Relaxed structures from a DFT study of these cases:
- bis(ethylcyclopentadienyl)ruthenium adsorbed on a full inhibitor layer of hexanethiol (bound by HexSH → C6H13S* + ½ H2; 6.1 per nm²) on bare Cu(111)
- the reaction Ru(EtCp)2 → C14H17Ru* + H* (by C-H scission; Ru(EtCp)2 = bis(ethylcyclopentadienyl)ruthenium) at a full inhibitor layer of hexanethiol (bound by HexSH → C6H13S* + ½ H2; 6.1 per nm²) on bare Cu(111)
- the reaction [C6H13S]* + Ru(EtCp)2 → EtCp* + [C6H13S]Ru(EtCp) (Ru(EtCp)2 = bis(ethylcyclopentadienyl)ruthenium) at a full inhibitor layer of hexanethiol (bound by HexSH → C6H13S* + ½ H2; 6.1 per nm²) on bare Cu(111)
- the reaction Ru(EtCp)2 → Ru(EtCp)* + EtCp* (Ru(EtCp)2 = bis(ethylcyclopentadienyl)ruthenium) at a full inhibitor layer of hexanethiol (bound by HexSH → C6H13S* + ½ H2; 6.1 per nm²) on bare Cu(111)
- bis(ethylcyclopentadienyl)ruthenium adsorbed on a full inhibitor layer of hexanethiol (bound by HexSH → C6H13S* + ½ H2; 6.1 per nm²), less one molecule per cell, on bare Cu(111)
- the reaction Ru(EtCp)2 → C14H17Ru* + H* (by C-H scission; Ru(EtCp)2 = bis(ethylcyclopentadienyl)ruthenium) at a full inhibitor layer of hexanethiol (bound by HexSH → C6H13S* + ½ H2; 6.1 per nm²), less one molecule per cell, on bare Cu(111)
- the reaction [C6H13S]* + Ru(EtCp)2 → EtCp* + [C6H13S]Ru(EtCp) (Ru(EtCp)2 = bis(ethylcyclopentadienyl)ruthenium) at a full inhibitor layer of hexanethiol (bound by HexSH → C6H13S* + ½ H2; 6.1 per nm²), less one molecule per cell, on bare Cu(111)
- the reaction Ru(EtCp)2 → Ru(EtCp)* + EtCp* (Ru(EtCp)2 = bis(ethylcyclopentadienyl)ruthenium) at a full inhibitor layer of hexanethiol (bound by HexSH → C6H13S* + ½ H2; 6.1 per nm²), less one molecule per cell, on bare Cu(111)

They can include metastable forms and reference structures, such as a clean host or a free molecule. Learned potentials proposed many of the starting structures, and made any amorphous part.

A slab (C68Cu108H135RuS9), relaxed in r2SCAN+rVV10 with the first 54 atoms held:
321
Lattice="13.0813 0 0 -6.5407 11.3288 0 0 0 35" pbc="T T F"
Cu 2.907 0 6
Cu 7.267 0 6
Cu 11.628 0 6
Cu 0.727 1.259 6
Cu 5.087 1.259 6
Cu 9.448 1.259 6
Cu -1.454 2.518 6
Cu 2.907 2.518 6
Cu 7.267 2.518 6
Cu 0.727 3.776 6
Cu 5.087 3.776 6
Cu 9.448 3.776 6
Cu -1.454 5.035 6
Cu 2.907 5.035 6
Cu 7.267 5.035 6
Cu -3.634 6.294 6
Cu 0.727 6.294 6
Cu 5.087 6.294 6
Cu -1.454 7.553 6
Cu 2.907 7.553 6
Cu 7.267 7.553 6
Cu -3.634 8.811 6
Cu 0.727 8.811 6
Cu 5.087 8.811 6
Cu -5.814 10.07 6
Cu -1.453 10.07 6
Cu 2.907 10.07 6
Cu 1.454 0 8.056
Cu 5.814 0 8.056
Cu 10.174 0 8.056
Cu -0.727 1.259 8.056
Cu 3.634 1.259 8.056
Cu 7.994 1.259 8.056
Cu 1.454 2.518 8.056
Cu 5.814 2.518 8.056
Cu 10.174 2.518 8.056
Cu -0.727 3.776 8.056
Cu 3.634 3.776 8.056
Cu 7.994 3.776 8.056
Cu -2.907 5.035 8.056
Cu 1.454 5.035 8.056
Cu 5.814 5.035 8.056
Cu -0.727 6.294 8.056
Cu 3.634 6.294 8.056
Cu 7.994 6.294 8.056
Cu -2.907 7.553 8.056
Cu 1.454 7.553 8.056
Cu 5.814 7.553 8.056
Cu -5.087 8.811 8.056
Cu -0.727 8.811 8.056
Cu 3.634 8.811 8.056
Cu -2.907 10.07 8.056
Cu 1.454 10.07 8.056
Cu 5.814 10.07 8.056
Cu 2.164 1.247 10.095
Cu 6.525 1.246 10.095
Cu 10.886 1.246 10.095
Cu 0.001 2.512 10.094
Cu 4.361 2.512 10.093
Cu 8.721 2.511 10.092
Cu 2.179 3.758 10.133
Cu 6.539 3.757 10.133
Cu 10.9 3.757 10.132
Cu -0.014 5.023 10.093
Cu 4.345 5.023 10.095
Cu 8.705 5.022 10.093
Cu -2.179 6.289 10.091
Cu 2.182 6.289 10.093
Cu 6.541 6.288 10.092
Cu -0.001 7.534 10.132
Cu 4.36 7.534 10.134
Cu 8.72 7.534 10.132
Cu -2.196 8.799 10.093
Cu 2.165 8.799 10.095
Cu 6.525 8.799 10.094
Cu -4.36 10.065 10.093
Cu 0.001 10.065 10.093
Cu 4.361 10.065 10.093
Cu -2.182 11.31 10.133
Cu 2.179 11.31 10.133
Cu 6.54 11.31 10.134
Cu 0.759 1.284 12.146
Cu 5.117 1.284 12.147
Cu 9.478 1.284 12.146
Cu 2.899 2.519 12.147
Cu 7.258 2.517 12.147
Cu 11.62 2.518 12.148
Cu 0.677 3.754 12.145
Cu 5.035 3.754 12.145
Cu 9.394 3.752 12.141
Cu -1.419 5.062 12.141
Cu 2.938 5.061 12.147
Cu 7.298 5.06 12.145
Cu 0.72 6.295 12.146
Cu 5.079 6.294 12.147
Cu 9.44 6.293 12.143
Cu -1.505 7.53 12.143
Cu 2.857 7.531 12.146
Cu 7.216 7.529 12.143
Cu -3.601 8.837 12.144
Cu 0.759 8.837 12.145
Cu 5.118 8.836 12.146
Cu -1.461 10.071 12.145
Cu 2.899 10.071 12.148
Cu 7.26 10.07 12.147
Cu -3.684 11.307 12.146
Cu 0.675 11.307 12.146
Cu 5.036 11.306 12.145
S 3.652 1.204 13.917
S 8.014 1.2 13.916
S 12.378 1.199 13.915
S 1.473 4.98 13.917
S 5.835 4.976 13.916
S 10.204 4.964 13.903
S 8.018 8.748 13.911
S -0.706 8.752 13.912
S 3.654 8.756 13.918
H 1.983 2.306 15.259
H 6.341 2.287 15.264
H 10.721 2.291 15.278
H -0.826 3.176 15.281
H 3.517 3.19 15.271
H 7.866 3.186 15.267
H -0.196 6.078 15.261
H 4.166 6.076 15.26
H 8.536 6.056 15.253
H -3.015 6.948 15.258
H 1.335 6.969 15.265
H 5.699 6.963 15.267
H 1.981 9.846 15.264
H 6.353 9.831 15.27
H -2.372 9.862 15.251
H -5.201 10.728 15.271
H -0.835 10.74 15.262
H 3.509 10.741 15.272
C 3.065 2.198 15.365
C 7.425 2.19 15.365
C 11.805 2.184 15.373
C 0.888 5.976 15.364
C 5.25 5.971 15.363
C 9.621 5.954 15.352
C 3.065 9.746 15.367
C 7.438 9.733 15.365
C -1.29 9.751 15.357
H 9.599 4.245 16.648
C 10.021 5.258 16.637
C 7.847 9.037 16.649
C -0.902 9.057 16.649
H 3.024 0.496 16.67
H 7.412 0.49 16.674
H 11.777 0.473 16.668
H 0.214 1.345 16.669
H 4.543 1.365 16.678
H 8.918 1.382 16.677
C 3.456 1.505 16.656
C 7.829 1.504 16.657
C 12.207 1.482 16.657
H 0.861 4.277 16.674
H 5.212 4.272 16.673
H -1.971 5.128 16.657
H 6.732 5.139 16.672
H 2.374 5.156 16.676
C 1.285 5.288 16.656
C 5.644 5.28 16.654
H 3.043 8.043 16.671
H 7.428 8.023 16.661
H -1.339 8.051 16.665
H -4.145 8.91 16.661
H 0.185 8.912 16.67
H 4.552 8.929 16.681
C 3.462 9.056 16.658
C 11.773 2.235 17.911
C 3.013 2.268 17.901
C 7.377 2.264 17.9
H 1.925 2.407 17.88
H 6.286 2.387 17.88
H 10.685 2.377 17.896
H -0.877 3.244 17.904
H 3.442 3.278 17.886
H 7.79 3.28 17.88
C 5.209 6.047 17.899
C 9.571 6.009 17.884
C 0.84 6.051 17.9
H 8.482 6.141 17.861
H -0.25 6.175 17.886
H 4.121 6.192 17.881
H -3.088 7.022 17.878
H 1.256 7.066 17.878
H 5.643 7.055 17.881
C -1.34 9.825 17.891
C 3.01 9.813 17.903
C 7.407 9.786 17.902
H 1.92 9.94 17.881
H 6.316 9.91 17.893
H -2.426 9.976 17.868
H -5.26 10.802 17.889
H -0.9 10.83 17.877
H 3.428 10.827 17.89
H 11.747 0.505 19.19
H 2.984 0.554 19.203
H 7.378 0.556 19.211
H 0.181 1.376 19.207
H 4.5 1.425 19.209
H 8.878 1.453 19.212
C 12.174 1.517 19.193
C 3.411 1.566 19.193
C 7.787 1.575 19.195
H 0.851 4.341 19.209
H 5.167 4.34 19.212
H 9.563 4.277 19.16
H -2.022 5.181 19.203
H 2.35 5.241 19.202
H 6.694 5.189 19.198
C 5.608 5.345 19.191
C 9.968 5.298 19.17
C 1.258 5.36 19.192
H -1.393 8.115 19.199
H 2.997 8.098 19.204
H 7.418 8.063 19.191
H -4.163 8.959 19.192
H 0.135 8.966 19.202
H 4.503 8.985 19.215
C -0.952 9.12 19.185
C 3.413 9.114 19.196
C 7.827 9.081 19.185
C 2.977 2.312 20.447
C 7.34 2.323 20.444
H 1.889 2.447 20.426
H 6.25 2.44 20.422
H 10.652 2.389 20.432
H 3.399 3.324 20.428
H 7.744 3.341 20.415
C 9.494 6.013 20.426
C 0.819 6.1 20.449
C 5.195 6.107 20.444
H 8.406 6.137 20.379
H -0.274 6.195 20.448
H 4.11 6.261 20.427
H -3.176 7.029 20.444
H 1.203 7.126 20.417
H 5.634 7.111 20.415
C 7.389 9.811 20.448
C -1.377 9.877 20.435
C 2.968 9.855 20.449
H 6.3 9.932 20.433
H -2.462 10.032 20.409
H 1.879 9.984 20.423
H -5.283 10.828 20.438
H -0.937 10.881 20.416
H 3.383 10.87 20.433
C 11.738 2.24 20.461
H -0.91 3.248 20.471
H 11.694 0.494 21.749
C 12.121 1.501 21.736
C 3.381 1.612 21.738
C 7.756 1.643 21.742
H 9.496 4.253 21.692
C 9.873 5.28 21.703
C 1.276 5.422 21.733
C 5.593 5.41 21.739
C 7.807 9.101 21.729
C -0.992 9.173 21.728
C 3.37 9.156 21.741
H 2.944 0.611 21.799
H 7.335 0.636 21.813
H 0.125 1.394 21.82
H 4.466 1.497 21.802
H 8.844 1.546 21.808
H 0.902 4.395 21.789
H 5.145 4.415 21.806
H -2.122 5.228 21.821
H 6.678 5.285 21.806
H 2.367 5.369 21.786
H 7.388 8.092 21.771
H -1.428 8.17 21.778
H 2.931 8.156 21.802
H -4.186 9.007 21.791
H 4.456 9.04 21.807
H 0.094 9.058 21.806
H 11.768 2.023 22.628
H 3.052 2.173 22.616
H 7.418 2.207 22.614
H 9.475 5.77 22.593
H 0.922 5.956 22.619
H 5.271 5.981 22.613
H 7.468 9.642 22.616
H -1.334 9.728 22.605
H 3.042 9.719 22.618
H -0.709 4.322 23.479
H -3.031 7.631 23.721
H 7.696 7.188 23.985
H 9.804 3.822 24.151
H -0.439 8.011 24.33
C -1.092 4.197 24.48
H 8.041 5.603 24.678
C -2.611 7.623 24.715
C 10.631 3.936 24.837
C 7.592 6.577 24.884
C -1.234 7.828 25.037
H 6.525 6.436 25.064
C -0.329 4.265 25.684
Ru -1.833 5.84 25.708
H 0.732 4.45 25.754
C -3.338 7.417 25.933
C 8.265 7.236 26.082
C 10.542 3.84 26.262
H 7.808 8.218 26.258
H 8.437 3.87 26.49
C -1.097 7.75 26.455
C -1.219 4.047 26.781
C 9.308 3.494 27.035
H 8.075 6.648 26.985
C -2.391 7.498 27.004
H -0.18 7.862 27.013
H 9.204 2.402 27.054
H -0.942 4.045 27.824
H -2.623 7.391 28.054
C 9.296 4.023 28.464
H 9.422 5.107 28.471
H 8.359 3.778 28.964
H 10.107 3.591 29.053

A slab (C68Cu108H135RuS9), relaxed in r2SCAN+rVV10 with the first 54 atoms held:
321
Lattice="13.0813 0 0 -6.5407 11.3288 0 0 0 35" pbc="T T F"
Cu 2.907 0 6
Cu 7.267 0 6
Cu 11.628 0 6
Cu 0.727 1.259 6
Cu 5.087 1.259 6
Cu 9.448 1.259 6
Cu -1.454 2.518 6
Cu 2.907 2.518 6
Cu 7.267 2.518 6
Cu 0.727 3.776 6
Cu 5.087 3.776 6
Cu 9.448 3.776 6
Cu -1.454 5.035 6
Cu 2.907 5.035 6
Cu 7.267 5.035 6
Cu -3.634 6.294 6
Cu 0.727 6.294 6
Cu 5.087 6.294 6
Cu -1.454 7.553 6
Cu 2.907 7.553 6
Cu 7.267 7.553 6
Cu -3.634 8.811 6
Cu 0.727 8.811 6
Cu 5.087 8.811 6
Cu -5.814 10.07 6
Cu -1.453 10.07 6
Cu 2.907 10.07 6
Cu 1.454 0 8.056
Cu 5.814 0 8.056
Cu 10.174 0 8.056
Cu -0.727 1.259 8.056
Cu 3.634 1.259 8.056
Cu 7.994 1.259 8.056
Cu 1.454 2.518 8.056
Cu 5.814 2.518 8.056
Cu 10.174 2.518 8.056
Cu -0.727 3.776 8.056
Cu 3.634 3.776 8.056
Cu 7.994 3.776 8.056
Cu -2.907 5.035 8.056
Cu 1.454 5.035 8.056
Cu 5.814 5.035 8.056
Cu -0.727 6.294 8.056
Cu 3.634 6.294 8.056
Cu 7.994 6.294 8.056
Cu -2.907 7.553 8.056
Cu 1.454 7.553 8.056
Cu 5.814 7.553 8.056
Cu -5.087 8.811 8.056
Cu -0.727 8.811 8.056
Cu 3.634 8.811 8.056
Cu -2.907 10.07 8.056
Cu 1.454 10.07 8.056
Cu 5.814 10.07 8.056
Cu 2.165 1.248 10.093
Cu 6.524 1.247 10.091
Cu 10.884 1.248 10.093
Cu -0.001 2.513 10.09
Cu 4.36 2.514 10.092
Cu 8.72 2.514 10.089
Cu 2.179 3.758 10.131
Cu 6.537 3.76 10.129
Cu 10.899 3.759 10.129
Cu -0.015 5.024 10.092
Cu 4.344 5.024 10.091
Cu 8.703 5.024 10.091
Cu -2.181 6.29 10.088
Cu 2.181 6.29 10.093
Cu 6.54 6.291 10.089
Cu -0.001 7.535 10.131
Cu 4.357 7.537 10.129
Cu 8.718 7.536 10.128
Cu -2.196 8.8 10.092
Cu 2.164 8.8 10.091
Cu 6.523 8.801 10.092
Cu -4.361 10.066 10.089
Cu 0 10.066 10.092
Cu 4.36 10.067 10.09
Cu -2.182 11.311 10.131
Cu 2.177 11.313 10.129
Cu 6.538 11.312 10.129
Cu 0.758 1.285 12.141
Cu 5.12 1.286 12.142
Cu 9.473 1.287 12.145
Cu 2.9 2.517 12.148
Cu 7.256 2.523 12.138
Cu 11.616 2.519 12.142
Cu 0.675 3.752 12.138
Cu 5.037 3.758 12.142
Cu 9.392 3.756 12.137
Cu -1.421 5.062 12.138
Cu 2.94 5.063 12.143
Cu 7.293 5.063 12.144
Cu 0.721 6.294 12.148
Cu 5.076 6.3 12.137
Cu 9.436 6.295 12.138
Cu -1.506 7.529 12.137
Cu 2.858 7.535 12.143
Cu 7.213 7.532 12.139
Cu -3.602 8.837 12.14
Cu 0.76 8.839 12.143
Cu 5.113 8.839 12.145
Cu -1.46 10.069 12.148
Cu 2.896 10.077 12.138
Cu 7.255 10.072 12.141
Cu -3.687 11.304 12.138
Cu 0.677 11.311 12.143
Cu 5.033 11.309 12.141
S 3.668 1.182 13.908
S 8.003 1.225 13.917
S 12.378 1.201 13.909
S 1.487 4.961 13.91
S 5.823 5 13.914
S 10.202 4.97 13.9
S -0.691 8.735 13.909
S 3.642 8.78 13.917
S 8.018 8.754 13.905
H 6.336 2.357 15.237
H 7.871 3.24 15.228
H 4.154 6.134 15.23
H 8.534 6.06 15.249
H -3.026 6.967 15.236
H 5.69 7.015 15.225
H 1.971 9.905 15.236
H -5.202 10.748 15.247
H 3.503 10.793 15.23
H 2.04 2.3 15.287
C 7.419 2.251 15.344
H 10.718 2.286 15.271
H -0.84 3.191 15.256
H 3.592 3.154 15.283
C 5.237 6.027 15.34
C 9.62 5.97 15.342
H -0.141 6.081 15.287
H 1.411 6.933 15.285
C 3.054 9.803 15.345
H 6.359 9.84 15.268
H -2.314 9.865 15.284
H -0.755 10.706 15.286
C 3.122 2.171 15.374
C 11.804 2.194 15.361
C 0.941 5.95 15.376
C -1.233 9.726 15.375
C 7.445 9.75 15.355
C -0.858 1.51 16.649
H 9.637 4.269 16.648
H -1.953 5.184 16.648
C -3.045 5.29 16.631
C 5.622 5.363 16.647
C -5.212 9.07 16.642
H 3.068 0.454 16.659
H 11.817 0.492 16.667
H 7.381 0.58 16.688
H 4.605 1.291 16.653
H 0.233 1.399 16.661
C 3.52 1.453 16.651
H 8.897 1.455 16.679
C 7.809 1.589 16.652
H 0.884 4.234 16.661
H 5.19 4.356 16.683
H 2.422 5.071 16.655
C 1.337 5.233 16.653
H 6.71 5.224 16.675
H -1.307 8.009 16.659
H 7.468 8.049 16.661
H 3.022 8.128 16.684
H 0.237 8.833 16.658
H -4.121 8.964 16.653
C -0.846 9.005 16.652
H 4.532 9.012 16.682
C 3.443 9.14 16.652
H 7.787 3.388 17.843
H 4.089 6.291 17.849
H 5.606 7.163 17.836
H 3.405 10.936 17.848
C 3.112 2.21 17.91
C 11.772 2.264 17.895
H 2.027 2.375 17.905
C 7.36 2.378 17.878
H 10.68 2.376 17.882
H 6.271 2.513 17.851
H 3.564 3.21 17.901
H -0.906 3.284 17.876
C 0.93 5.989 17.913
C 9.577 6.038 17.877
H 8.485 6.141 17.863
H -0.155 6.154 17.911
C 5.177 6.154 17.874
H 1.383 6.989 17.903
H -3.108 7.061 17.862
C -5.667 9.82 17.889
C -1.252 9.765 17.91
H -2.334 9.946 17.896
C 2.986 9.922 17.88
H 6.322 9.926 17.876
H 1.896 10.048 17.852
H -5.269 10.843 17.871
H -0.785 10.758 17.907
H 3.057 0.485 19.198
H 11.789 0.554 19.204
H 7.332 0.691 19.215
H 4.595 1.318 19.194
H 0.205 1.458 19.197
C 3.51 1.485 19.19
C -0.887 1.574 19.186
H 8.846 1.566 19.207
C 7.757 1.703 19.185
H 0.88 4.263 19.199
H 9.612 4.319 19.171
H 5.149 4.47 19.214
H 2.419 5.093 19.183
H -1.981 5.236 19.168
C -3.074 5.343 19.161
C 1.334 5.262 19.19
H 6.666 5.338 19.194
C 5.578 5.48 19.179
H -1.346 8.038 19.193
H 7.446 8.106 19.19
H 2.977 8.229 19.208
H 0.204 8.848 19.207
H -4.148 9.025 19.192
C -0.878 9.032 19.192
C -5.241 9.13 19.178
H 4.479 9.124 19.208
C 3.388 9.247 19.185
C -1.329 2.319 20.439
H 2.023 2.401 20.441
H 10.663 2.442 20.418
C 7.319 2.472 20.425
H 6.231 2.605 20.401
H 3.556 3.234 20.436
H -0.918 3.335 20.416
H 7.74 3.484 20.389
C 9.567 6.07 20.424
H 8.477 6.184 20.415
C 5.152 6.255 20.419
H 4.064 6.382 20.411
H 1.399 7.006 20.442
H -3.113 7.09 20.41
H 5.568 7.268 20.37
C -5.695 9.864 20.432
H -2.361 9.985 20.42
C 2.938 10.003 20.428
H 6.296 9.983 20.404
H 1.848 10.12 20.403
H -5.289 10.883 20.421
H 3.345 11.02 20.398
C 3.106 2.235 20.453
C 0.949 6.006 20.462
H -0.136 6.172 20.469
C -1.284 9.782 20.454
H -0.8 10.766 20.459
C 3.501 1.519 21.738
C -0.917 1.627 21.731
C 7.724 1.796 21.728
H -1.993 5.217 21.711
C 1.369 5.279 21.733
C -3.078 5.362 21.698
C 5.583 5.589 21.719
C -0.947 9.034 21.736
C 7.79 9.161 21.72
C 3.35 9.323 21.727
H 3.04 0.528 21.796
H 11.733 0.624 21.798
H 7.291 0.794 21.805
H 4.584 1.379 21.796
H 0.17 1.519 21.793
H 8.81 1.685 21.795
H 0.889 4.299 21.806
H 9.544 4.371 21.777
H 5.149 4.589 21.817
H 2.451 5.114 21.751
H 6.671 5.474 21.759
H -1.455 8.066 21.766
H 7.359 8.157 21.77
H 2.928 8.317 21.799
H 0.128 8.843 21.814
H -4.205 9.052 21.789
H 4.438 9.224 21.794
H 3.189 2.083 22.62
H -1.244 2.19 22.609
H 7.393 2.37 22.596
H 1.105 5.843 22.629
H -3.343 5.927 22.594
H 5.275 6.173 22.59
H -1.253 9.594 22.623
H 7.451 9.71 22.602
H 3.013 9.89 22.598
H -0.967 6.708 23.593
H 8.005 6.779 23.797
H 6.902 4.663 24.082
H -2.154 4.352 24.167
H -3.808 9.083 24.37
C -1.122 6.297 24.578
H 8.407 4.008 24.724
C 8.273 7.123 24.784
C -1.754 5.053 24.884
C 7.362 4.216 24.965
C -4.14 8.348 25.087
H 6.855 3.269 25.158
Ru -2.91 6.677 25.779
C -0.736 6.903 25.81
H -0.233 7.852 25.921
C 8.003 6.433 26.011
C 7.263 5.143 26.171
C -1.765 4.88 26.304
H 6.206 5.366 26.368
H 9.973 3.251 26.469
C -3.994 8.43 26.504
C -1.133 6.034 26.872
H -1.487 2.907 27.031
C 10.81 3.675 27.033
H -3.532 9.238 27.05
H 7.634 4.633 27.065
C 8.511 7.252 27.071
H -0.981 6.218 27.924
H 8.455 7.018 28.124
C 10.382 3.95 28.469
H 9.627 4.737 28.499
H 9.967 3.053 28.931
H -1.855 4.275 29.079
